Relaxed structures: P21/m HfS3(001) on P-4m2 AlInP2(100) [zincblende (110)]

4 cells of HfS3(001) on 3 of AlInP2(100), with [010] along [011]; the film is strained by −3.1% and −3.8% in the plane and +2.4% along its normal. The learned potential PET-MAD placed the film on the substrate, for up to three pairs of terminations. DFT then relaxed up to 6 Å on each side of the interface, with the rest of the substrate held and the rest of the film rigid, and the same atoms of each slab alone.

The interface (15 Al, 24 Hf, 15 In, 30 P and 72 S atoms), relaxed in r2SCAN+rVV10:
156
Lattice="3.9996 5.688 0 -7.9992 5.688 0 0 0 57.6" pbc="T T F"
P -2.005 3.938 6.554
P 1.995 3.938 6.554
P -2.005 9.625 6.554
In -4.005 5.266 7.136
In -0.006 5.266 7.136
In -4.005 10.954 7.136
Al -1.999 2.82 8.643
Al -5.999 8.508 8.643
Al -1.999 8.508 8.643
P 0 1.528 8.692
P -4 7.216 8.692
P 0 7.216 8.692
P -1.998 4.105 10.685
P 2.001 4.105 10.685
In -3.997 5.67 10.732
In 0.002 5.67 10.732
P -1.999 9.793 10.685
In -3.997 11.358 10.732
P 0 1.55 12.7
Al -2 2.844 12.7
Al 2 2.844 12.7
P -4 7.238 12.7
P 0 7.238 12.7
Al -2 8.532 12.7
In 0 0 14.7
P -2 4.138 14.7
P 2 4.138 14.7
In -4 5.688 14.7
In 0 5.688 14.7
P -2 9.826 14.7
P 0 1.55 16.7
Al -2 2.844 16.7
Al 2 2.844 16.7
P -4 7.238 16.7
P 0 7.238 16.7
Al -2 8.532 16.7
In 0 0 18.7
P -2 4.138 18.7
P 2 4.138 18.7
In -4 5.688 18.7
In 0 5.688 18.7
P -2 9.826 18.7
P -0.011 7.285 20.618
Al -1.993 2.846 20.704
P -4.019 7.194 20.738
Al -5.991 8.53 20.704
Al -2.035 8.518 20.678
P 0.005 1.539 20.771
P 1.961 4.237 22.642
In -0.043 5.75 22.588
P -1.985 4.164 22.693
In -4.085 5.551 22.697
P -2.053 9.715 22.706
In -3.95 11.336 22.793
P 0.009 7.217 24.541
P -4.026 7.317 24.527
Al -2.064 2.718 24.552
Al 2.055 2.987 24.624
P 0.05 1.694 24.772
Al -1.944 8.45 24.786
S -2.75 9.931 26.247
S -4.917 7.019 26.391
S 2.007 4.158 26.719
S 0.112 1.22 26.872
S -3.81 4.112 26.876
S 0.18 5.512 26.884
S -2.069 2.882 26.974
S -1.846 6.909 27.035
Hf 0.129 3.405 28.331
Hf 2.09 6.233 28.344
Hf -1.824 9.022 28.33
Hf -3.76 6.202 28.44
S -5.825 7.618 29.309
S -3.838 10.465 29.3
S -1.812 4.781 29.396
S 0.171 7.63 29.378
S -0.825 1.938 30.244
S -4.835 4.762 30.27
S 1.189 4.767 30.26
S -2.816 7.649 30.297
Hf -2.821 3.354 31.237
Hf -6.82 6.197 31.237
Hf -0.821 6.197 31.237
Hf -4.82 9.041 31.237
S 1.334 2.546 32.818
S -0.984 4.175 32.83
S -2.665 5.39 32.818
S 3.334 5.39 32.818
S -4.983 7.019 32.83
S 1.016 7.019 32.83
S -0.665 8.234 32.818
S -2.983 9.863 32.83
S -0.912 1.985 35.943
S -2.595 3.196 35.947
S -4.912 4.829 35.943
S 1.088 4.829 35.943
S -6.595 6.04 35.947
S -0.596 6.04 35.947
S -2.912 7.673 35.943
S -4.595 8.884 35.947
Hf -0.751 4.01 37.534
Hf -4.751 6.854 37.534
Hf 1.248 6.854 37.534
Hf -2.751 9.698 37.534
S 1.252 2.59 38.475
S -2.748 5.434 38.475
S 3.252 5.434 38.475
S -0.748 8.278 38.475
S -1.748 2.587 39.424
S -5.747 5.431 39.424
S 0.252 5.431 39.424
S -3.748 8.275 39.424
Hf 0.254 1.167 40.368
Hf -3.746 4.011 40.368
Hf 2.254 4.011 40.368
Hf -1.746 6.855 40.368
S 0.409 3.204 41.948
S -3.59 6.048 41.948
S 2.409 6.048 41.948
S -1.591 8.892 41.948
S -1.908 4.833 41.961
S -5.908 7.676 41.961
S 0.091 7.676 41.961
S -3.908 10.521 41.961
S 0.479 1.01 45.078
S -1.837 2.643 45.073
S -3.52 3.853 45.078
S 2.479 3.854 45.078
S -5.837 5.487 45.073
S 0.163 5.487 45.073
S -1.521 6.697 45.078
S -3.837 8.331 45.073
Hf -1.676 4.668 46.664
Hf -5.676 7.512 46.664
Hf 0.323 7.512 46.664
Hf -3.676 10.356 46.664
S 0.325 3.245 47.598
S -3.675 6.089 47.598
S 2.325 6.089 47.598
S -1.675 8.933 47.598
S -2.676 3.245 48.545
S -6.675 6.089 48.545
S -0.676 6.089 48.545
S -4.675 8.933 48.545
Hf -0.676 1.825 49.484
Hf -4.675 4.669 49.484
Hf 1.324 4.669 49.484
Hf -2.675 7.513 49.484
S 1.163 2.652 51.078
S -0.528 3.853 51.06
S -2.836 5.496 51.078
S 3.163 5.496 51.078
S -4.527 6.697 51.06
S 1.472 6.697 51.06
S -0.836 8.34 51.078
S -2.528 9.541 51.06

The strained slab of P21/m HfS3(001) alone (24 Hf and 72 S atoms), relaxed in r2SCAN+rVV10:
96
Lattice="3.9996 5.688 0 -7.9992 5.688 0 0 0 38.4" pbc="T T F"
S 2.013 4.189 7.048
S -1.986 7.033 7.049
S 0.018 1.342 7.054
S -1.69 2.535 7.06
S -3.981 4.186 7.055
S -5.69 5.379 7.061
S 0.305 5.383 7.066
S -3.694 8.226 7.066
Hf 0.166 3.359 8.643
Hf -3.834 6.203 8.643
Hf 2.166 6.203 8.643
Hf -1.834 9.047 8.644
S -1.834 4.781 9.594
S -5.833 7.625 9.594
S 0.166 7.625 9.594
S -3.834 10.469 9.594
S -0.834 1.937 10.541
S -4.833 4.781 10.541
S 1.166 4.781 10.541
S -2.833 7.625 10.541
Hf -2.834 3.358 11.49
Hf -6.833 6.202 11.49
Hf -0.834 6.202 11.49
Hf -4.834 9.046 11.49
S 1.321 2.551 13.071
S -0.997 4.179 13.083
S -2.679 5.394 13.071
S 3.321 5.394 13.071
S -4.996 7.023 13.083
S 1.003 7.023 13.083
S -0.679 8.239 13.071
S -2.997 9.867 13.083
S -0.925 1.99 16.195
S -2.609 3.2 16.2
S -4.925 4.833 16.195
S 1.074 4.834 16.195
S -6.608 6.044 16.2
S -0.609 6.044 16.2
S -2.925 7.678 16.195
S -4.609 8.888 16.2
Hf -0.765 4.015 17.786
Hf -4.764 6.859 17.786
Hf 1.235 6.859 17.786
Hf -2.765 9.703 17.786
S 1.239 2.594 18.727
S -2.761 5.438 18.727
S 3.239 5.438 18.727
S -0.761 8.282 18.727
S -1.761 2.591 19.677
S -5.761 5.435 19.677
S 0.239 5.435 19.677
S -3.761 8.279 19.677
Hf 0.241 1.172 20.62
Hf -3.759 4.016 20.62
Hf 2.24 4.016 20.62
Hf -1.759 6.859 20.62
S 0.396 3.208 22.201
S -1.922 4.837 22.213
S -3.604 6.052 22.201
S 2.396 6.052 22.201
S -5.921 7.681 22.213
S 0.078 7.681 22.213
S -1.604 8.896 22.201
S -3.922 10.525 22.213
S 0.466 1.014 25.33
S -1.851 2.647 25.326
S -3.534 3.858 25.33
S 2.466 3.858 25.33
S -5.85 5.491 25.326
S 0.149 5.491 25.326
S -1.534 6.702 25.33
S -3.85 8.335 25.326
Hf -1.69 4.673 26.916
Hf -5.689 7.516 26.916
Hf 0.31 7.516 26.916
Hf -3.69 10.36 26.916
S 0.311 3.249 27.851
S -3.688 6.093 27.851
S 2.311 6.094 27.851
S -1.689 8.938 27.851
S -2.689 3.249 28.798
S -6.689 6.093 28.798
S -0.689 6.093 28.798
S -4.689 8.937 28.798
Hf -0.689 1.829 29.736
Hf -4.689 4.673 29.736
Hf 1.311 4.673 29.736
Hf -2.689 7.517 29.736
S 1.15 2.656 31.33
S -0.541 3.857 31.313
S -2.85 5.5 31.33
S 3.15 5.5 31.33
S -4.541 6.701 31.313
S 1.458 6.701 31.313
S -0.85 8.344 31.33
S -2.541 9.545 31.313

The interface (15 Al, 24 Hf, 15 In, 30 P and 72 S atoms), relaxed in r2SCAN+rVV10:
156
Lattice="3.9996 5.688 0 -7.9992 5.688 0 0 0 60.48" pbc="T T F"
P -0.003 1.447 7.458
P -4.002 7.135 7.458
P -0.003 7.135 7.458
Al -2.002 2.474 8.132
Al -6.002 8.162 8.132
Al -2.002 8.162 8.132
In 0.002 0.021 9.583
In -3.998 5.709 9.583
In 0.002 5.709 9.583
P -2 4.163 9.75
P 2 4.163 9.75
P -2 9.851 9.75
P 0.001 1.526 11.67
Al -1.999 2.829 11.727
P -3.999 7.214 11.67
P 0.001 7.214 11.67
Al -5.998 8.517 11.727
Al -1.998 8.517 11.727
In 0 0 13.699
P -2 4.138 13.699
P 2 4.138 13.699
In -4 5.688 13.699
In 0 5.688 13.699
P -2 9.826 13.699
P 0 1.55 15.699
Al -2 2.844 15.699
Al 2 2.844 15.699
P -4 7.238 15.699
P 0 7.238 15.699
Al -2 8.532 15.699
In 0 0 17.698
P -2 4.138 17.698
P 2 4.138 17.698
In -4 5.688 17.698
In 0 5.688 17.698
P -2 9.826 17.698
P 0 1.55 19.698
Al -2 2.844 19.698
Al 2 2.844 19.698
P -4 7.238 19.698
P 0 7.238 19.698
Al -2 8.532 19.698
P -2.006 4.129 21.691
P 1.991 4.126 21.697
In -4.006 5.687 21.69
In -0.005 5.689 21.698
In 3.996 5.682 21.686
P -2.004 9.81 21.697
P -0.009 1.556 23.707
Al -2.005 2.859 23.716
Al 1.986 2.861 23.729
P -4.011 7.248 23.714
P -0.004 7.242 23.725
Al -2.007 8.54 23.727
In -4.008 5.323 25.309
In -4.017 11.013 25.306
In 0.003 5.356 25.379
P 1.991 3.945 25.817
P -2.005 3.964 25.782
P -2.014 9.653 25.792
S -0.322 2.243 28.71
S 0.162 6.124 28.661
S -4.279 5.069 28.751
S -3.865 8.997 28.763
S -6 6.243 28.897
S -2.157 7.812 28.911
S -2.021 3.411 28.984
S 1.863 4.965 28.982
Hf -0.083 4.184 30.424
Hf -4.079 7.035 30.419
Hf 1.921 7.038 30.432
Hf -2.079 9.87 30.416
S 1.916 2.761 31.376
S -2.076 5.613 31.375
S 3.924 5.612 31.377
S -0.083 8.448 31.377
S -1.072 2.761 32.328
S -5.075 5.605 32.316
S 0.912 5.613 32.323
S -3.083 8.457 32.319
Hf 0.92 1.342 33.274
Hf -3.08 4.186 33.274
Hf 2.92 4.186 33.274
Hf -1.08 7.03 33.274
S 1.075 3.379 34.855
S -1.243 5.007 34.867
S -2.925 6.223 34.855
S 3.075 6.223 34.855
S -5.242 7.851 34.867
S 0.757 7.851 34.867
S -0.925 9.067 34.855
S -3.242 10.695 34.867
S -1.171 2.817 37.98
S -2.854 4.028 37.984
S -5.171 5.662 37.98
S 0.829 5.662 37.98
S -6.854 6.872 37.984
S -0.855 6.872 37.984
S -3.171 8.505 37.98
S -4.854 9.716 37.984
Hf -1.011 4.843 39.57
Hf -5.01 7.687 39.57
Hf 0.989 7.687 39.57
Hf -3.01 10.531 39.57
S 0.993 3.422 40.511
S -3.007 6.266 40.511
S 2.993 6.266 40.511
S -1.007 9.11 40.511
S -2.007 3.419 41.461
S -6.007 6.263 41.461
S -0.007 6.263 41.461
S -4.007 9.107 41.461
Hf -0.005 2 42.404
Hf -4.005 4.843 42.404
Hf 1.995 4.844 42.404
Hf -2.005 7.688 42.404
S 1.832 2.821 43.997
S 0.15 4.036 43.985
S -2.168 5.665 43.997
S 3.832 5.665 43.997
S -3.849 6.88 43.985
S 2.15 6.88 43.985
S -0.168 8.509 43.997
S -1.85 9.724 43.985
S 0.22 1.842 47.114
S -2.096 3.475 47.11
S -3.78 4.686 47.114
S 2.22 4.686 47.114
S -6.096 6.319 47.11
S -0.096 6.319 47.11
S -1.78 7.53 47.114
S -4.096 9.163 47.11
Hf -1.936 5.5 48.7
Hf -5.935 8.344 48.7
Hf 0.064 8.344 48.7
Hf -3.936 11.188 48.7
S 0.066 4.077 49.635
S -3.934 6.921 49.635
S 2.065 6.922 49.635
S -1.934 9.765 49.635
S -2.935 4.077 50.582
S -6.934 6.921 50.582
S -0.935 6.921 50.582
S -4.935 9.765 50.582
Hf -0.935 2.657 51.52
Hf -4.934 5.501 51.52
Hf 1.065 5.501 51.52
Hf -2.935 8.345 51.52
S 0.904 3.484 53.114
S -0.787 4.685 53.097
S -3.095 6.328 53.114
S 2.904 6.328 53.114
S -4.787 7.529 53.097
S 1.213 7.529 53.097
S -1.096 9.172 53.114
S -2.787 10.373 53.097
